Relaxed crystal structures

KAgZnTe2 (Pnma), relaxed in r2SCAN+rVV10:
{"group": "Pnma", "cell": {"a": 10.707, "b": 4.494, "c": 11.799}, "sites": [["K", "4c", 0.2643, 0.25, 0.317], ["Zn", "4c", 0.0476, 0.25, 0.6117], ["Ag", "4c", 0.0761, 0.25, 0.0375], ["Te", "4c", 0.4608, 0.25, 0.6821], ["Te", "4c", 0.3448, 0.25, 0.0316]]}

Zn3As2 (I41/acd), relaxed in r2SCAN+rVV10:
{"group": "I4_1/acd", "origin": 2, "cell": {"a": 11.659, "c": 23.468}, "sites": [["Zn", "32g", 0.1356, 0.3649, 0.0531], ["Zn", "32g", 0.1164, 0.6365, 0.0718], ["Zn", "32g", 0.1197, 0.1076, 0.0618], ["As", "16d", 0, 0.25, 0.9962], ["As", "16e", 0.2445, 0, 0.25], ["As", "32g", 0.2458, 0.256, 0.1235]]}

MgZn2As2 (I41/acd), relaxed in r2SCAN+rVV10:
{"group": "I4_1/acd", "origin": 2, "cell": {"a": 11.897, "c": 23.78}, "sites": [["Zn", "32g", 0.1327, 0.3699, 0.0575], ["Mg", "32g", 0.1162, 0.636, 0.0683], ["Zn", "32g", 0.1227, 0.1127, 0.0627], ["As", "16d", 0, 0.25, 1.0034], ["As", "16e", 0.2466, 0, 0.25], ["As", "32g", 0.241, 0.254, 0.1243]]}

Sr2ZnSb2 (Pm), relaxed in r2SCAN+rVV10:
{"group": "Pm", "cell": {"a": 22.798, "b": 4.678, "c": 13.077, "beta": 90.69}, "sites": [["Sr", "1a", 0, 0, 0], ["Sr", "1a", 0.5102, 0, 0.4957], ["Sr", "1b", 0.1348, 0.5, 0.1226], ["Sr", "1b", 0.8636, 0.5, 0.8666], ["Sr", "1b", 0.645, 0.5, 0.3626], ["Sr", "1b", 0.3583, 0.5, 0.6291], ["Sr", "1b", 0.0919, 0.5, 0.4272], ["Sr", "1b", 0.9128, 0.5, 0.5616], ["Sr", "1b", 0.5978, 0.5, 0.0494], ["Sr", "1b", 0.4132, 0.5, 0.9275], ["Sr", "1b", 0.2583, 0.5, 0.3597], ["Sr", "1b", 0.7421, 0.5, 0.6221], ["Sr", "1b", 0.764, 0.5, 0.1203], ["Sr", "1b", 0.2393, 0.5, 0.8776], ["Sr", "1a", 0.4007, 0, 0.1852], ["Sr", "1a", 0.6075, 0, 0.7786], ["Sr", "1a", 0.8982, 0, 0.2835], ["Sr", "1a", 0.0978, 0, 0.707], ["Zn", "1a", 0.0448, 0, 0.2754], ["Zn", "1a", 0.951, 0, 0.734], ["Zn", "1a", 0.5492, 0, 0.2046], ["Zn", "1a", 0.4549, 0, 0.7622], ["Zn", "1a", 0.2369, 0, 0.1085], ["Zn", "1a", 0.765, 0, 0.8852], ["Zn", "1a", 0.743, 0, 0.3934], ["Zn", "1a", 0.2504, 0, 0.6639], ["Zn", "1b", 0.407, 0.5, 0.3828], ["Sb", "1a", 0.0029, 0, 0.4896], ["Sb", "1a", 0.5036, 0, -0.0078], ["Sb", "1b", 0.5049, 0.5, 0.2884], ["Sb", "1b", 0.5016, 0.5, 0.6905], ["Sb", "1b", 0.9974, 0.5, 0.1944], ["Sb", "1b", 0.0043, 0.5, 0.799], ["Sb", "1a", 0.3601, 0, 0.4406], ["Sb", "1a", 0.6529, 0, 0.5356], ["Sb", "1a", 0.8517, 0, 0.0369], ["Sb", "1a", 0.1511, 0, 0.9525], ["Sb", "1b", 0.304, 0.5, 0.1144], ["Sb", "1b", 0.7018, 0.5, 0.8727], ["Sb", "1b", 0.8033, 0.5, 0.3772], ["Sb", "1b", 0.2019, 0.5, 0.6102], ["Sb", "1a", 0.1658, 0, 0.2937], ["Sb", "1a", 0.8372, 0, 0.6938], ["Sb", "1a", 0.6655, 0, 0.191], ["Sb", "1a", 0.3377, 0, 0.803]]}

LiSr9Zn4Sb9 (Pmc21), no spin, relaxed in r2SCAN+rVV10:
{"group": "Pmc2_1", "cell": {"a": 4.702, "b": 13.036, "c": 22.786}, "sites": [["Sr", "2a", 0, 0.7481, 0.003], ["Sr", "2b", 0.5, 0.882, 0.136], ["Sr", "2b", 0.5, 0.6112, 0.8596], ["Sr", "2b", 0.5, 0.1909, 0.0895], ["Sr", "2b", 0.5, 0.3144, 0.9075], ["Sr", "2b", 0.5, 0.1256, 0.2541], ["Sr", "2b", 0.5, 0.3717, 0.7366], ["Sr", "2a", 0, 0.9485, 0.3957], ["Sr", "2a", 0, 0.5343, 0.6021], ["Zn", "2a", 0, 0.0339, 0.0437], ["Zn", "2a", 0, 0.4757, 0.9517], ["Zn", "2a", 0, 0.8628, 0.2353], ["Zn", "2a", 0, 0.6253, 0.7608], ["Li", "2b", 0.5, 0.1448, 0.3975], ["Sb", "2a", 0, 0.2517, -0.0014], ["Sb", "2b", 0.5, 0.0454, 0.4975], ["Sb", "2b", 0.5, 0.4489, 0.5007], ["Sb", "2a", 0, 0.2076, 0.3506], ["Sb", "2a", 0, 0.289, 0.6488], ["Sb", "2b", 0.5, 0.8734, 0.2991], ["Sb", "2b", 0.5, 0.6291, 0.6991], ["Sb", "2a", 0, 0.0537, 0.1612], ["Sb", "2a", 0, 0.4448, 0.8335]]}

CdZn2As2 (I41/acd), relaxed in r2SCAN+rVV10:
{"group": "I4_1/acd", "origin": 2, "cell": {"a": 12.025, "c": 24.15}, "sites": [["Zn", "32g", 0.1366, 0.3677, 0.056], ["Cd", "32g", 0.1055, 0.6443, 0.073], ["Zn", "32g", 0.1275, 0.1034, 0.0605], ["As", "16d", 0, 0.25, 0.0071], ["As", "16e", 0.254, 0, 0.25], ["As", "32g", 0.2341, 0.2512, 0.1245]]}

MgZn5As4 (I41cd), relaxed in r2SCAN+rVV10:
{"group": "I4_1cd", "cell": {"a": 11.796, "c": 23.665}, "sites": [["Mg", "16b", 0.1205, 0.3818, 0.069], ["Zn", "16b", 0.8971, 0.103, 0.924], ["Zn", "16b", 0.1409, 0.1136, 0.0541], ["Zn", "16b", 0.8685, 0.3802, 0.9445], ["Zn", "16b", 0.1185, 0.8521, 0.0608], ["Zn", "16b", 0.8758, 0.6368, 0.9388], ["As", "8a", 0, 0, 1.0005], ["As", "8a", 0, 0, 0.2501], ["As", "16b", 0.2478, 0.7503, 0.2499], ["As", "16b", 0.2411, 0.0059, 0.127], ["As", "16b", 0.7562, 0.4985, 0.8792]]}

MgZn5As4 (Fddd), no spin, relaxed in r2SCAN+rVV10:
{"group": "Fddd", "origin": 1, "cell": {"a": 16.849, "b": 16.541, "c": 23.621}, "sites": [["Mg", "32h", 0.2512, 0.1327, 0.058], ["Zn", "32h", 0.3513, 0.7503, 0.0492], ["Zn", "32h", 0.1288, 0.9895, 0.0701], ["Zn", "32h", 0.5075, 0.8741, 0.0681], ["Zn", "32h", 0.9917, 0.8681, 0.0603], ["Zn", "32h", 0.6334, 0.0105, 0.0663], ["As", "16g", 0, 0, 0.12], ["As", "16g", 0, 0, 0.6253], ["As", "32h", 0.9995, 0.7517, 0.8769], ["As", "32h", 0.1239, 0.8779, 0.0025], ["As", "32h", 0.6184, 0.877, -0.0008]]}

Mg2ZnAs2 (I41/acd), relaxed in r2SCAN+rVV10:
{"group": "I4_1/acd", "origin": 2, "cell": {"a": 12.129, "c": 24.11}, "sites": [["Mg", "32g", 0.1403, 0.3812, 0.0544], ["Zn", "32g", 0.1169, 0.6416, 0.0696], ["Mg", "32g", 0.119, 0.1207, 0.0627], ["As", "16d", 0, 0.25, 0.9973], ["As", "16e", 0.2259, 0, 0.25], ["As", "32g", 0.2515, 0.2578, 0.1243]]}

Mg2ZnAs2 (Ibca), no spin, relaxed in r2SCAN+rVV10:
{"group": "Ibca", "cell": {"a": 12.275, "b": 12.258, "c": 11.779}, "sites": [["Zn", "16f", 0.382, 0.1387, 0.3763], ["Mg", "16f", 0.3805, 0.3836, 0.1448], ["Mg", "16f", 0.1441, 0.3775, 0.3915], ["As", "8b", 0.25, 0.25, 0.25], ["As", "8c", 0.9758, 0, 0.25], ["As", "8d", 0.25, 0.9744, 0], ["As", "8e", 0, 0.25, 0.9962]]}

MgCdZnAs2 (I41/acd), relaxed in r2SCAN:
{"group": "I4_1/acd", "origin": 2, "cell": {"a": 12.322, "c": 24.345}, "sites": [["Cd", "32g", 0.145, 0.3717, 0.0575], ["Mg", "32g", 0.1112, 0.6368, 0.0683], ["Zn", "32g", 0.1223, 0.1192, 0.0622], ["As", "16d", 0, 0.25, 1.0028], ["As", "16e", 0.2262, 0, 0.25], ["As", "32g", 0.2469, 0.2406, 0.1282]]}

MgCdZnAs2 (I41/acd), relaxed in r2SCAN+rVV10:
{"group": "I4_1/acd", "origin": 2, "cell": {"a": 12.272, "c": 24.236}, "sites": [["Cd", "32g", 0.1452, 0.3719, 0.0575], ["Mg", "32g", 0.1112, 0.6369, 0.0683], ["Zn", "32g", 0.1224, 0.12, 0.0623], ["As", "16d", 0, 0.25, 0.0028], ["As", "16e", 0.2262, 0, 0.25], ["As", "32g", 0.247, 0.2405, 0.1284]]}

Ca2ZnSb2 (Pm), relaxed in r2SCAN:
{"group": "Pm", "cell": {"a": 21.933, "b": 4.54, "c": 12.544, "beta": 90.43}, "sites": [["Ca", "1a", 0, 0, 0], ["Ca", "1a", 0.5089, 0, 0.5039], ["Ca", "1b", 0.1343, 0.5, 0.1309], ["Ca", "1b", 0.8649, 0.5, 0.8656], ["Ca", "1b", 0.6465, 0.5, 0.3662], ["Ca", "1b", 0.36, 0.5, 0.6453], ["Ca", "1b", 0.089, 0.5, 0.4337], ["Ca", "1b", 0.9104, 0.5, 0.5632], ["Ca", "1b", 0.598, 0.5, 0.0543], ["Ca", "1b", 0.4126, 0.5, 0.9373], ["Ca", "1b", 0.2552, 0.5, 0.3709], ["Ca", "1b", 0.7405, 0.5, 0.6221], ["Ca", "1b", 0.7662, 0.5, 0.1177], ["Ca", "1b", 0.2376, 0.5, 0.8852], ["Ca", "1a", 0.4025, 0, 0.1963], ["Ca", "1a", 0.608, 0, 0.7803], ["Ca", "1a", 0.8977, 0, 0.2833], ["Ca", "1a", 0.0999, 0, 0.7149], ["Zn", "1a", 0.0437, 0, 0.2784], ["Zn", "1a", 0.9548, 0, 0.7239], ["Zn", "1a", 0.5496, 0, 0.2111], ["Zn", "1a", 0.4566, 0, 0.7767], ["Zn", "1a", 0.2383, 0, 0.1199], ["Zn", "1a", 0.7654, 0, 0.8806], ["Zn", "1a", 0.742, 0, 0.3858], ["Zn", "1a", 0.255, 0, 0.655], ["Zn", "1b", 0.4011, 0.5, 0.3893], ["Sb", "1a", 0.0017, 0, 0.5004], ["Sb", "1a", 0.5032, 0, 0.9978], ["Sb", "1b", 0.5058, 0.5, 0.3022], ["Sb", "1b", 0.5033, 0.5, 0.6925], ["Sb", "1b", 0.9953, 0.5, 0.1935], ["Sb", "1b", 0.0065, 0.5, 0.8062], ["Sb", "1a", 0.354, 0, 0.4582], ["Sb", "1a", 0.6511, 0, 0.5383], ["Sb", "1a", 0.8538, 0, 0.0377], ["Sb", "1a", 0.1504, 0, 0.9609], ["Sb", "1b", 0.3092, 0.5, 0.1267], ["Sb", "1b", 0.6975, 0.5, 0.8743], ["Sb", "1b", 0.8071, 0.5, 0.3769], ["Sb", "1b", 0.1977, 0.5, 0.6156], ["Sb", "1a", 0.1661, 0, 0.3055], ["Sb", "1a", 0.8349, 0, 0.6911], ["Sb", "1a", 0.6691, 0, 0.1909], ["Sb", "1a", 0.3354, 0, 0.8168]]}

Mg3Zn9As8 (I212121), no spin, relaxed in r2SCAN+rVV10:
{"group": "I2_12_12_1", "cell": {"a": 11.847, "b": 11.84, "c": 23.707}, "sites": [["Zn", "8d", 0.109, 0.6428, 0.0727], ["Mg", "8d", 0.8832, 0.3642, 0.932], ["Mg", "8d", 0.6132, 0.132, 0.1812], ["Mg", "8d", 0.3856, 0.8643, 0.8188], ["Zn", "8d", 0.1346, 0.3717, 0.0565], ["Zn", "8d", 0.8681, 0.6344, 0.9464], ["Zn", "8d", 0.8801, 0.1146, 0.1913], ["Zn", "8d", 0.1195, 0.8834, 0.807], ["Zn", "8d", 0.1206, 0.1109, 0.0628], ["Zn", "8d", 0.874, 0.8902, 0.9391], ["Zn", "8d", 0.1377, 0.1274, 0.1876], ["Zn", "8d", 0.86, 0.8719, 0.8138], ["As", "4c", 0, 0.25, 0.0036], ["As", "4c", 0, 0.25, 0.4971], ["As", "4c", 0, 0.25, 0.2456], ["As", "4c", 0, 0.25, 0.7465], ["As", "4a", 0.2461, 0, 0.25], ["As", "4a", 0.7466, 0, 0.25], ["As", "4b", 0.25, 0.0037, 0], ["As", "4b", 0.25, 0.5026, 0], ["As", "8d", 0.2402, 0.2536, 0.1244], ["As", "8d", 0.7564, 0.7486, 0.879], ["As", "8d", 0.9932, 0.0037, 0.1245], ["As", "8d", 0.0055, 0.9874, 0.8755]]}

Mg3Zn9As8 (I212121), relaxed in r2SCAN+rVV10:
{"group": "I2_12_12_1", "cell": {"a": 11.847, "b": 11.84, "c": 23.707}, "sites": [["Zn", "8d", 0.1089, 0.6428, 0.0727], ["Mg", "8d", 0.8832, 0.3642, 0.932], ["Mg", "8d", 0.6131, 0.132, 0.1812], ["Mg", "8d", 0.3857, 0.8643, 0.8188], ["Zn", "8d", 0.1346, 0.3717, 0.0565], ["Zn", "8d", 0.8681, 0.6344, 0.9464], ["Zn", "8d", 0.8801, 0.1146, 0.1913], ["Zn", "8d", 0.1196, 0.8834, 0.807], ["Zn", "8d", 0.1206, 0.1109, 0.0629], ["Zn", "8d", 0.8739, 0.8902, 0.9391], ["Zn", "8d", 0.1378, 0.1273, 0.1876], ["Zn", "8d", 0.86, 0.872, 0.8138], ["As", "4c", 0, 0.25, 0.0037], ["As", "4c", 0, 0.25, 0.4971], ["As", "4c", 0, 0.25, 0.2455], ["As", "4c", 0, 0.25, 0.7464], ["As", "4a", 0.2462, 0, 0.25], ["As", "4a", 0.7466, 0, 0.25], ["As", "4b", 0.25, 0.0037, 0], ["As", "4b", 0.25, 0.5026, 0], ["As", "8d", 0.2403, 0.2536, 0.1244], ["As", "8d", 0.7564, 0.7486, 0.879], ["As", "8d", 0.9932, 0.0037, 0.1245], ["As", "8d", 0.0055, 0.9874, 0.8755]]}

MgCdZnAs2 (P21/m), relaxed in r2SCAN+rVV10:
{"group": "P2_1/m", "cell": {"a": 7.249, "b": 4.152, "c": 6.783, "beta": 90.34}, "sites": [["Mg", "2e", 0.2557, 0.25, 0.0048], ["Zn", "2e", 0.5802, 0.25, 0.3792], ["Cd", "2e", 0.9137, 0.25, 0.6358], ["As", "2e", 0.5679, 0.25, 0.7635], ["As", "2e", 0.8948, 0.25, 0.2196]]}
